Relaxed structures: Fddd RuAl2(101) on Pnma SrCaSi(001)

1 cell of RuAl2(101) on 1 of SrCaSi(001), with [10-1] along [010]; the film is strained by +1.3% and −1.3% in the plane and +0.3% along its normal. The learned potential PET-MAD placed the film on the substrate, for up to three pairs of terminations. DFT then relaxed up to 6 Å on each side of the interface, with the rest of the substrate held and the rest of the film rigid, and the same atoms of each slab alone.

The interface (44 Al, 10 Ca, 22 Ru, 10 Si and 10 Sr atoms), relaxed in r2SCAN+rVV10:
96
Lattice="4.911 0 0 0 8.0662 0 0 0 57.6" pbc="T T F"
Sr 3.684 3.732 6.736
Si 1.227 1.974 7.55
Ca 1.221 7.08 7.564
Ca 3.683 1.132 9.013
Si 3.678 6.144 9.168
Sr 1.227 3.935 9.947
Sr 1.23 7.945 11.229
Si 3.683 2.153 11.902
Ca 3.683 5.225 12.193
Ca 1.228 2.841 13.542
Si 1.228 5.913 13.833
Sr 3.683 0.173 14.501
Sr 3.683 4.206 15.787
Si 1.228 1.88 16.454
Ca 1.228 6.874 16.746
Ca 3.683 1.192 18.095
Si 3.683 6.186 18.386
Sr 1.228 3.86 19.053
Sr 1.228 7.893 20.34
Si 3.683 2.153 21.007
Ca 3.683 5.225 21.298
Ca 1.228 2.841 22.647
Si 1.228 5.913 22.939
Sr 3.687 0.205 23.589
Sr 3.684 4.238 24.763
Si 1.202 1.817 25.394
Ca 1.249 7.024 25.972
Ca 3.643 1.19 27.324
Sr 1.183 3.913 27.64
Si 3.761 6.111 27.616
Al 0.99 1.207 29.865
Al 3.47 4.407 29.869
Al 3.276 7.414 29.862
Al 0.802 6.23 29.99
Ru 3.423 1.834 30.143
Ru 0.971 3.738 30.301
Al 4.484 0.42 31.991
Al 2.056 5.125 32.045
Ru 1.991 7.785 32.026
Al 1.943 2.334 32.141
Ru 4.451 5.823 32.082
Al 4.377 3.18 32.154
Al 3.087 1.082 34.147
Al 0.626 4.475 34.15
Al 3.054 6.415 34.148
Al 0.591 7.215 34.124
Ru 0.615 1.76 34.178
Ru 3.067 3.786 34.182
Al 1.694 0.398 36.23
Al 4.151 2.39 36.23
Al 1.695 3.165 36.23
Al 4.152 5.158 36.231
Ru 1.695 5.805 36.232
Ru 4.151 7.817 36.228
Al 0.336 1.125 38.309
Ru 2.79 1.772 38.31
Ru 0.335 3.784 38.306
Al 2.789 4.431 38.307
Al 0.335 6.423 38.308
Al 2.79 7.199 38.308
Al 3.884 0.398 40.385
Al 1.43 2.39 40.386
Al 3.885 3.165 40.386
Al 1.431 5.158 40.386
Ru 3.885 5.805 40.388
Ru 1.43 7.817 40.384
Al 2.526 1.125 42.464
Ru 0.069 1.772 42.465
Ru 2.525 3.784 42.462
Al 0.068 4.431 42.463
Al 2.525 6.423 42.463
Al 0.069 7.199 42.464
Al 1.163 0.398 44.541
Al 3.62 2.39 44.541
Al 1.164 3.165 44.541
Al 3.621 5.158 44.542
Ru 1.164 5.805 44.543
Ru 3.62 7.817 44.539
Al 4.705 1.101 46.628
Ru 2.255 1.772 46.584
Ru 4.71 3.779 46.582
Al 2.248 4.453 46.628
Al 4.749 6.423 46.631
Al 2.293 7.199 46.628
Ru 3.344 5.821 48.649
Ru 0.888 7.795 48.644
Al 3.307 0.447 48.737
Al 0.94 2.359 48.675
Al 3.396 3.192 48.676
Al 0.852 5.106 48.739
Ru 4.408 1.803 50.593
Ru 1.949 3.744 50.59
Al 2.023 6.236 50.811
Al 4.479 7.381 50.806
Al 1.936 1.155 50.929
Al 4.386 4.401 50.928

The strained slab of Fddd RuAl2(101) alone (44 Al and 22 Ru atoms), relaxed in r2SCAN+rVV10:
66
Lattice="4.911 0 0 0 8.0662 0 0 0 34.56" pbc="T T F"
Al 1.017 1.226 6.737
Al 3.472 4.426 6.737
Al 0.909 6.285 6.904
Al 3.365 7.433 6.904
Ru 3.459 1.87 7.051
Ru 1.004 3.781 7.052
Al 4.525 0.508 8.934
Al 2.07 5.144 8.934
Al 1.996 2.403 8.998
Al 4.451 3.249 8.998
Ru 4.484 5.876 8.996
Ru 2.028 7.841 8.995
Al 3.109 1.138 11.046
Al 0.653 4.513 11.046
Al 3.072 6.46 11.04
Al 0.617 7.258 11.039
Ru 0.644 1.819 11.06
Ru 3.099 3.833 11.061
Al 1.726 0.446 13.123
Al 4.183 2.438 13.124
Al 1.727 3.213 13.124
Al 4.184 5.206 13.125
Ru 1.727 5.853 13.126
Ru 4.183 7.865 13.122
Al 0.368 1.173 15.203
Ru 2.822 1.82 15.204
Ru 0.367 3.832 15.2
Al 2.821 4.479 15.201
Al 0.367 6.471 15.202
Al 2.822 7.247 15.202
Al 3.916 0.446 17.279
Al 1.463 2.438 17.28
Al 3.917 3.213 17.28
Al 1.463 5.206 17.28
Ru 3.917 5.853 17.282
Ru 1.462 7.865 17.278
Al 2.558 1.173 19.358
Ru 0.102 1.82 19.359
Ru 2.557 3.832 19.356
Al 0.101 4.479 19.357
Al 2.558 6.471 19.357
Al 0.101 7.247 19.358
Al 1.196 0.446 21.434
Al 3.653 2.438 21.435
Al 1.197 3.213 21.435
Al 3.653 5.206 21.436
Ru 1.197 5.853 21.437
Ru 3.652 7.865 21.433
Al 4.737 1.149 23.522
Ru 2.287 1.821 23.477
Ru 4.742 3.827 23.476
Al 2.28 4.501 23.522
Al 4.781 6.472 23.525
Al 2.325 7.247 23.522
Ru 3.376 5.869 25.543
Ru 0.92 7.843 25.538
Al 3.339 0.495 25.631
Al 0.973 2.407 25.569
Al 3.428 3.241 25.57
Al 0.885 5.154 25.633
Ru 4.441 1.851 27.487
Ru 1.981 3.792 27.484
Al 2.056 6.285 27.705
Al 4.512 7.429 27.7
Al 1.968 1.203 27.823
Al 4.418 4.449 27.822
